Relaxed crystal structures

InP3O9 (Cc), relaxed in r2SCAN+rVV10:
{"group": "Cc", "cell": {"a": 13.515, "b": 6.58, "c": 9.626, "beta": 128.05}, "sites": [["In", "4a", 0, 0.2336, 0], ["P", "4a", 0.1446, 0.106, 0.8282], ["P", "4a", 0.2437, 0.4277, 0.727], ["P", "4a", 0.3557, 0.0823, 0.6724], ["O", "4a", 0.0342, 0.1178, 0.8268], ["O", "4a", 0.1398, 0.05, 0.2122], ["O", "4a", 0.1632, 0.4126, 0.0958], ["O", "4a", 0.1643, 0.3233, 0.7785], ["O", "4a", 0.2567, 0.257, 0.6211], ["O", "4a", 0.2722, 0.081, 0.0222], ["O", "4a", 0.3686, 0.486, 0.8932], ["O", "4a", 0.3986, 0.0099, 0.3426], ["O", "4a", 0.4542, 0.1625, 0.6628]]}

InNb3O9 (P21), relaxed in r2SCAN+rVV10:
{"group": "P2_1", "cell": {"a": 5.078, "b": 7.451, "c": 8.211, "beta": 91.88}, "sites": [["In", "2a", 0.0246, 0, 0.4395], ["Nb", "2a", 0.0091, 0.2068, -0.0023], ["Nb", "2a", 0.4704, 0.7632, 0.6966], ["Nb", "2a", 0.4798, 0.2447, 0.6989], ["O", "2a", 0.1218, 0.9805, 0.9747], ["O", "2a", 0.1488, 0.6629, 0.7825], ["O", "2a", 0.1434, 0.304, 0.7857], ["O", "2a", 0.25, 0.295, 0.4697], ["O", "2a", 0.2625, 0.686, 0.4707], ["O", "2a", 0.326, 0.3006, 0.1194], ["O", "2a", 0.3349, 0.6711, 0.1175], ["O", "2a", 0.316, 0.9928, 0.6495], ["O", "2a", 0.3937, 0.9914, 0.3135]]}

Ga(IO3)3 (P63), relaxed in r2SCAN+rVV10:
{"group": "P6_3", "cell": {"a": 9.104, "c": 5.151}, "sites": [["Ga", "2b", "1/3", "2/3", 0], ["I", "6c", 0.0202, 0.3337, 0.6393], ["O", "6c", 0.0464, 0.2202, 0.9014], ["O", "6c", 0.1257, 0.5486, 0.7866], ["O", "6c", 0.192, 0.7135, 0.2355]]}

Ga(IO3)3 (P63), relaxed in r2SCAN:
{"group": "P6_3", "cell": {"a": 9.127, "c": 5.309}, "sites": [["Ga", "2b", "1/3", "2/3", 0], ["I", "6c", 0.0223, 0.3361, 0.6435], ["O", "6c", 0.0476, 0.221, 0.8942], ["O", "6c", 0.1265, 0.549, 0.7897], ["O", "6c", 0.191, 0.7124, 0.2292]]}

LaSb3O9 (Cmcm), relaxed in r2SCAN+rVV10:
{"group": "Cmcm", "cell": {"a": 6.542, "b": 8.873, "c": 11.795}, "sites": [["La", "4c", 0, 0.2561, 0.25], ["Sb", "4a", 0, 0, 0], ["Sb", "8f", 0, 0.3776, 0.5917], ["O", "4c", 0, 0.5595, 0.25], ["O", "8f", 0, 0.1627, 0.6167], ["O", "8f", 0, 0.3959, 0.0742], ["O", "16h", 0.1957, 0.1132, 0.0983]]}

LaP3O9 (C2221), relaxed in r2SCAN+rVV10:
{"group": "C222_1", "cell": {"a": 8.652, "b": 11.252, "c": 7.355}, "sites": [["La", "4a", 0.1255, 0, 0], ["P", "4a", 0.7464, 0, 0], ["P", "8c", 0.0086, 0.3266, 0.4518], ["O", "4b", 0, 0.3793, 0.25], ["O", "8c", 0.0219, 0.1974, 0.0457], ["O", "8c", 0.1372, 0.3916, 0.9562], ["O", "8c", 0.1516, 0.3722, 0.5379], ["O", "8c", 0.1571, 0.0215, 0.6665]]}

LaTa3O9 (Cmcm), relaxed in r2SCAN+rVV10:
{"group": "Cmcm", "cell": {"a": 6.63, "b": 8.99, "c": 11.65}, "sites": [["La", "4c", 0, 0.2536, 0.25], ["Ta", "4a", 0, 0, 0], ["Ta", "8f", 0, 0.376, 0.5931], ["O", "4c", 0, 0.5511, 0.25], ["O", "8f", 0, 0.1672, 0.6124], ["O", "8f", 0, 0.3912, 0.071], ["O", "16h", 0.1987, 0.1064, 0.098]]}
